Relaxed surfaces of CaNdAlO4 (P4/nmm)

Miller indices refer to the conventional cell with roughly a = 3.7 Å, c = 12.2 Å. A slab's termination, or an adsorbate's site, needn't be the most stable one. Unless it was free, the lattice is the bulk crystal's, which may come from another functional.

A (001) slab (2 Al, 2 Ca, 2 Nd and 8 O atoms), relaxed in r2SCAN:
14
Lattice="3.6467 0 0 0 3.6467 0 0 0 25.908" pbc="T T F"
O 0.912 0.912 7.741
Ca 2.735 2.735 7.96
Al 0.912 0.912 9.552
O 2.735 0.912 9.835
O 0.912 2.735 9.835
Nd 2.735 2.735 11.524
O 0.912 0.912 11.997
O 2.735 2.735 13.911
Nd 0.912 0.912 14.384
O 2.735 0.912 16.073
O 0.912 2.735 16.073
Al 2.735 2.735 16.356
Ca 0.912 0.912 17.948
O 2.735 2.735 18.166

A (001) slab with H added as an adsorbate (4 Al, 4 Ca, 1 H, 4 Nd and 16 O atoms, net moment 0.9 μB), relaxed in r2SCAN with the first 18 atoms held:
29
Lattice="3.6467 3.6467 0 -3.6467 3.6467 0 0 0 25.908" pbc="T T F"
O 0.912 0.912 6.491
O 0.912 4.558 6.491
Ca -0.912 2.735 6.71
Ca 2.735 2.735 6.71
Al 0.912 0.912 8.302
Al 0.912 4.558 8.302
O -0.912 0.912 8.585
O -2.735 2.735 8.585
O 0.912 2.735 8.585
O -0.912 4.558 8.585
Nd -0.912 2.735 10.274
Nd 2.735 2.735 10.274
O 0.912 0.912 10.747
O 0.912 4.558 10.747
O -0.912 2.735 12.661
O 2.735 2.735 12.661
Nd 0.912 0.912 13.134
Nd 0.912 4.558 13.134
O 0.919 2.735 14.755
O -0.911 4.564 14.826
O 2.736 4.552 14.825
O 0.9 6.381 14.907
Al 2.726 2.735 14.962
Al -0.905 2.735 15.1
Ca 0.879 0.958 16.755
Ca 0.879 4.511 16.754
O -0.761 2.735 16.878
O 2.49 2.736 16.88
H -0.6 6.382 17.732

A (001) slab (4 Al, 4 Ca, 4 Nd and 16 O atoms), relaxed in HSE06+D4 with the first 18 atoms held:
28
Lattice="3.6467 3.6467 0 -3.6467 3.6467 0 0 0 25.908" pbc="T T F"
O 0.912 0.912 6.491
O 0.912 4.558 6.491
Ca -0.912 2.735 6.71
Ca 2.735 2.735 6.71
Al 0.912 0.912 8.302
Al 0.912 4.558 8.302
O -0.912 0.912 8.585
O -2.735 2.735 8.585
O 0.912 2.735 8.585
O -0.912 4.558 8.585
Nd -0.912 2.735 10.274
Nd 2.735 2.735 10.274
O 0.912 0.912 10.747
O 0.912 4.558 10.747
O -0.912 2.735 12.661
O 2.735 2.735 12.661
Nd 0.912 0.912 13.134
Nd 0.912 4.558 13.134
O -0.912 0.912 14.792
O -2.735 2.735 14.792
O 0.912 2.735 14.792
O -0.912 4.558 14.792
Al -0.912 2.735 15.062
Al 2.735 2.735 15.062
Ca 0.912 0.912 16.654
Ca 0.912 4.558 16.654
O -0.912 2.735 16.871
O 2.735 2.735 16.871

A (001) slab with H added as an adsorbate (4 Al, 4 Ca, 1 H, 4 Nd and 16 O atoms, net moment 1 μB), relaxed in HSE06+D4 with the first 18 atoms held:
29
Lattice="3.6467 3.6467 0 -3.6467 3.6467 0 0 0 25.908" pbc="T T F"
O 0.912 0.912 6.491
O 0.912 4.558 6.491
Ca -0.912 2.735 6.71
Ca 2.735 2.735 6.71
Al 0.912 0.912 8.302
Al 0.912 4.558 8.302
O -0.912 0.912 8.585
O -2.735 2.735 8.585
O 0.912 2.735 8.585
O -0.912 4.558 8.585
Nd -0.912 2.735 10.274
Nd 2.735 2.735 10.274
O 0.912 0.912 10.747
O 0.912 4.558 10.747
O -0.912 2.735 12.661
O 2.735 2.735 12.661
Nd 0.912 0.912 13.134
Nd 0.912 4.558 13.134
O 0.904 2.735 14.716
O -0.912 0.919 14.788
O -0.912 4.552 14.787
O -2.722 2.735 14.867
Al -0.903 2.735 14.908
Al 2.727 2.735 15.051
Ca 0.944 0.964 16.719
Ca 0.943 4.506 16.719
O -0.654 2.735 16.828
O 2.582 2.735 16.823
H -1.195 2.735 17.673

A (001) slab with H added as an adsorbate (4 Al, 4 Ca, 1 H, 4 Nd and 16 O atoms), relaxed in HSE06+D4 with the first 18 atoms held:
29
Lattice="3.6467 3.6467 0 -3.6467 3.6467 0 0 0 25.908" pbc="T T F"
O 0.912 0.912 6.491
O 0.912 4.558 6.491
Ca -0.912 2.735 6.71
Ca 2.735 2.735 6.71
Al 0.912 0.912 8.302
Al 0.912 4.558 8.302
O -0.912 0.912 8.585
O -2.735 2.735 8.585
O 0.912 2.735 8.585
O -0.912 4.558 8.585
Nd -0.912 2.735 10.274
Nd 2.735 2.735 10.274
O 0.912 0.912 10.747
O 0.912 4.558 10.747
O -0.912 2.735 12.661
O 2.735 2.735 12.661
Nd 0.912 0.912 13.134
Nd 0.912 4.558 13.134
O -0.912 0.922 14.805
O 0.901 2.735 14.763
O -0.912 4.548 14.805
O -2.72 2.735 14.853
Al -0.91 2.735 14.884
Al -0.907 6.382 15.051
Ca 0.962 0.979 16.701
Ca 0.962 4.491 16.701
O 2.628 2.735 16.827
O -0.728 2.735 16.872
H -1.059 2.735 17.796
